Relaxed surfaces of YPt5Al (P4/mmm)

Miller indices refer to the conventional cell with roughly a = 4.1 Å, c = 7.1 Å. A slab's termination, or an adsorbate's site, needn't be the most stable one. Unless it was free, the lattice is the bulk crystal's, which may come from another functional.

A (112) slab (5 Al, 25 Pt and 5 Y atoms), relaxed in r2SCAN:
35
Lattice="5.6951 0 0 0 9.2356 0 0 0 24.6545" pbc="T T F"
Pt 1.502 3.14 7.722
Pt 4.193 3.14 7.722
Y 0 5.691 7.728
Pt 2.848 5.695 7.767
Al 0 1.033 7.893
Pt 1.478 8.194 8.089
Pt 4.217 8.194 8.089
Pt 1.432 1.343 9.915
Pt 4.264 1.343 9.915
Pt 0 3.926 10.003
Y 2.848 3.949 10.077
Al 2.848 8.517 10.146
Pt 1.401 6.456 10.28
Pt 4.294 6.456 10.28
Pt 1.419 8.904 12.168
Pt 4.276 8.904 12.168
Y 0 2.212 12.327
Pt 2.848 2.212 12.327
Al 0 6.83 12.327
Pt 1.419 4.755 12.487
Pt 4.276 4.755 12.487
Pt 1.401 7.204 14.375
Pt 4.294 7.204 14.375
Al 2.848 5.142 14.509
Y 2.848 0.475 14.577
Pt 0 0.498 14.652
Pt 1.432 3.08 14.739
Pt 4.264 3.08 14.739
Pt 1.478 5.466 16.565
Pt 4.217 5.466 16.565
Al 0 3.391 16.762
Pt 1.502 1.284 16.932
Pt 4.193 1.284 16.932
Y 0 7.969 16.926
Pt 2.848 7.964 16.887

A (001) slab (4 Al, 20 Pt and 4 Y atoms), relaxed in r2SCAN:
28
Lattice="5.6951 0 0 0 5.6951 0 0 0 29.8413" pbc="T T F"
Al 2.848 0 8.174
Pt 1.326 1.522 9.167
Pt 4.369 1.522 9.167
Pt 1.326 4.173 9.167
Pt 4.369 4.173 9.167
Pt 2.848 0 11.185
Y 0 0 11.299
Pt 0 2.848 11.324
Y 2.848 2.848 11.299
Pt 1.433 1.414 13.414
Pt 4.262 1.414 13.414
Pt 1.433 4.281 13.414
Pt 4.262 4.281 13.414
Al 2.848 0 14.947
Al 0 2.848 14.894
Pt 1.414 1.433 16.428
Pt 4.281 1.433 16.428
Pt 1.414 4.262 16.428
Pt 4.281 4.262 16.428
Y 0 0 18.542
Pt 2.848 0 18.517
Y 2.848 2.848 18.542
Pt 0 2.848 18.656
Pt 1.522 1.326 20.674
Pt 4.173 1.326 20.674
Pt 1.522 4.369 20.674
Pt 4.173 4.369 20.674
Al 0 2.848 21.667

A (111) slab (8 Al, 40 Pt and 8 Y atoms), relaxed in r2SCAN:
56
Lattice="5.6951 0 0 0 15.6168 0 0 0 25.9058" pbc="T T F"
Pt 1.513 0.01 8.305
Pt 4.182 0.01 8.305
Al 0 1.858 8.434
Pt 1.418 8.26 8.756
Pt 4.277 8.26 8.756
Y 0 13.222 8.761
Y 2.848 5.869 8.89
Pt 2.848 13.225 8.852
Pt 0 5.852 9.02
Pt 1.428 3.44 9.538
Pt 4.268 3.44 9.538
Pt 1.514 10.883 9.575
Pt 4.181 10.883 9.575
Al 2.848 1.317 10.074
Al 0 9.149 10.581
Pt 1.421 14.906 10.913
Pt 4.275 14.906 10.913
Pt 1.447 7.208 11.276
Pt 4.248 7.208 11.276
Pt 0 12.372 11.481
Pt 2.848 4.768 11.59
Y 2.848 12.421 11.585
Y 0 4.731 11.692
Pt 1.451 2.178 12.059
Pt 4.244 2.178 12.059
Pt 1.443 9.986 12.406
Pt 4.252 9.986 12.406
Al 0 0.284 12.721
Al 2.848 8.063 13.184
Pt 1.405 13.979 13.5
Pt 4.29 13.979 13.5
Pt 1.396 6.17 13.846
Pt 4.299 6.17 13.846
Y 2.848 3.616 14.214
Pt 0 3.579 14.316
Y 0 11.543 14.321
Pt 2.848 11.592 14.425
Pt 1.401 1.139 14.63
Pt 4.294 1.139 14.63
Pt 1.427 9.059 14.992
Pt 4.268 9.059 14.992
Al 2.848 14.815 15.325
Al 0 7.031 15.831
Pt 1.334 13.081 16.331
Pt 4.362 13.081 16.331
Pt 1.42 4.908 16.368
Pt 4.275 4.908 16.368
Pt 2.848 2.496 16.886
Y 0 2.479 17.016
Pt 1.43 0.087 17.15
Pt 4.265 0.087 17.15
Pt 0 10.74 17.054
Y 2.848 10.743 17.145
Al 2.848 6.49 17.472
Pt 1.335 8.338 17.601
Pt 4.36 8.338 17.601

A (113) slab (12 Al, 60 Pt and 12 Y atoms), relaxed in r2SCAN:
84
Lattice="5.6951 0 0 0 22.4356 0 0 0 26.3736" pbc="T T F"
Pt 1.504 3.015 7.133
Pt 4.191 3.015 7.133
Pt 1.384 13.598 8.072
Pt 4.311 13.598 8.072
Al 0 1.458 8.232
Pt 2.848 5.065 8.358
Y 0 4.932 8.494
Pt 0 15.956 8.543
Y 2.848 16.019 8.526
Pt 1.474 7.243 9.36
Pt 4.221 7.243 9.36
Pt 1.349 18.297 9.386
Pt 4.346 18.297 9.386
Al 0 9.301 9.527
Al 2.848 20.311 9.565
Pt 1.48 11.318 9.723
Pt 4.215 11.318 9.723
Pt 1.374 22.377 9.717
Pt 4.321 22.377 9.717
Y 2.848 2.511 9.8
Pt 0 2.54 10.419
Pt 2.848 13.788 10.399
Y 0 13.775 10.485
Pt 1.44 4.9 11.022
Pt 4.255 4.9 11.022
Pt 1.45 16.189 11.214
Pt 4.245 16.189 11.214
Al 2.848 7.004 11.398
Al 0 18.199 11.497
Pt 1.441 9.108 11.566
Pt 4.254 9.108 11.566
Pt 1.417 20.243 11.634
Pt 4.278 20.243 11.634
Pt 2.848 0.4 12.088
Y 0 0.285 12.263
Pt 0 11.539 12.267
Y 2.848 11.603 12.253
Pt 1.464 2.801 12.797
Pt 4.232 2.801 12.797
Pt 1.443 14.063 12.977
Pt 4.252 14.063 12.977
Al 0 4.857 13.084
Al 2.848 16.161 13.29
Pt 1.404 6.955 13.397
Pt 4.291 6.955 13.397
Pt 1.384 18.217 13.576
Pt 4.311 18.217 13.576
Y 0 9.415 14.12
Pt 2.848 9.479 14.107
Y 2.848 20.733 14.111
Pt 0 20.618 14.286
Pt 1.43 0.775 14.74
Pt 4.265 0.775 14.74
Pt 1.406 11.91 14.808
Pt 4.289 11.91 14.808
Al 2.848 2.819 14.876
Al 0 14.014 14.975
Pt 1.397 4.829 15.16
Pt 4.298 4.829 15.16
Pt 1.408 16.118 15.352
Pt 4.287 16.118 15.352
Y 2.848 7.243 15.888
Pt 0 7.23 15.974
Pt 2.848 18.478 15.954
Y 0 18.507 16.573
Pt 1.368 9.7 16.65
Pt 4.327 9.7 16.65
Pt 1.473 21.077 16.656
Pt 4.222 21.077 16.656
Al 0 0.707 16.809
Al 2.848 11.717 16.847
Pt 1.499 2.721 16.988
Pt 4.196 2.721 16.988
Pt 1.374 13.775 17.013
Pt 4.321 13.775 17.013
Y 0 4.999 17.848
Pt 2.848 5.062 17.831
Y 2.848 16.085 17.88
Pt 0 15.953 18.016
Al 2.848 19.56 18.142
Pt 1.464 7.42 18.301
Pt 4.231 7.42 18.301
Pt 1.344 18.003 19.241
Pt 4.351 18.003 19.241
